Relaxed crystal structures

Rb2ReI2Br4 (I4/m), relaxed in r2SCAN+rVV10:
{"group": "I4/m", "cell": {"a": 7.529, "c": 10.946}, "sites": [["Rb", "4d", 0, 0.5, 0.25], ["Re", "2a", 0, 0, 0], ["I", "4e", 0, 0, 0.2499], ["Br", "8h", 0.2094, 0.2612, 0]]}

Rb2ReI6 (Fm-3m), relaxed in r2SCAN+rVV10:
{"group": "Fm-3m", "cell": {"a": 11.26}, "sites": [["Rb", "8c", 0.25, 0.25, 0.25], ["Re", "4a", 0, 0, 0], ["I", "24e", 0.2424, 0, 0]]}

Na2ReCl6 (R-3), relaxed in r2SCAN+rVV10:
{"group": "R-3", "cell": {"a": 6.683, "c": 16.765}, "sites": [["Re", "3a", 0, 0, 0], ["Na", "6c", 0, 0, 0.2162], ["Cl", "18f", 0.2542, -0.0589, 0.0817]]}

K2ReBr2Cl4 (I4/m), relaxed in r2SCAN+rVV10:
{"group": "I4/m", "cell": {"a": 6.888, "c": 10.315}, "sites": [["K", "4d", 0, 0.5, 0.25], ["Re", "2a", 0, 0, 0], ["Br", "4e", 0, 0, 0.2447], ["Cl", "8h", 0.1922, 0.2837, 0]]}

Rb2ReI2Cl4 (I4/m), relaxed in r2SCAN+rVV10:
{"group": "I4/m", "cell": {"a": 7.462, "c": 10.286}, "sites": [["Rb", "4d", 0, 0.5, 0.25], ["Re", "2a", 0, 0, 0], ["I", "4e", 0, 0, 0.2659], ["Cl", "8h", 0.1939, 0.2507, 0]]}

K2ReI2Cl4 (I4/m), relaxed in r2SCAN+rVV10:
{"group": "I4/m", "cell": {"a": 7.206, "c": 10.563}, "sites": [["K", "4d", 0, 0.5, 0.25], ["Re", "2a", 0, 0, 0], ["I", "4e", 0, 0, 0.2594], ["Cl", "8h", 0.1605, 0.2861, 0]]}

K2ReI2Cl4 (I4/mmm), relaxed in r2SCAN+rVV10:
{"group": "I4/mmm", "cell": {"a": 7.218, "c": 10.544}, "sites": [["K", "4d", 0, 0.5, 0.25], ["Re", "2a", 0, 0, 0], ["I", "4e", 0, 0, 0.259], ["Cl", "8h", 0.2311, 0.2311, 0]]}

Au2ReCl6 (I4/m), relaxed in r2SCAN+rVV10:
{"group": "I4/m", "cell": {"a": 7.76, "c": 7.692}, "sites": [["Au", "4c", 0, 0.5, 0], ["Re", "2a", 0, 0, 0], ["Cl", "4e", 0, 0, 0.299], ["Cl", "8h", 0.1698, 0.2585, 0]]}

Ag2ReCl6 (I4/m), relaxed in r2SCAN+rVV10:
{"group": "I4/m", "cell": {"a": 7.655, "c": 7.874}, "sites": [["Ag", "4c", 0, 0.5, 0], ["Re", "2a", 0, 0, 0], ["Cl", "4e", 0, 0, 0.2938], ["Cl", "8h", 0.1902, 0.2467, 0]]}

Na2ReCl6 (P-31m), relaxed in r2SCAN+rVV10:
{"group": "P-31m", "cell": {"a": 6.674, "c": 5.882}, "sites": [["Re", "1a", 0, 0, 0], ["Na", "2c", "1/3", "2/3", 0], ["Cl", "6k", 0.2892, 0, 0.2343]]}

K2ReBr2Cl4 (I4/mmm), relaxed in r2SCAN+rVV10:
{"group": "I4/mmm", "cell": {"a": 6.971, "c": 10.088}, "sites": [["K", "4d", 0, 0.5, 0.25], ["Re", "2a", 0, 0, 0], ["Br", "4e", 0, 0, 0.2493], ["Cl", "8h", 0.2391, 0.2391, 0]]}

Rb2ReI6 (I4/m), relaxed in r2SCAN+rVV10:
{"group": "I4/m", "cell": {"a": 7.808, "c": 11.681}, "sites": [["Rb", "4d", 0, 0.5, 0.25], ["Re", "2a", 0, 0, 0], ["I", "4e", 0, 0, 0.2349], ["I", "8h", 0.2088, 0.2806, 0]]}
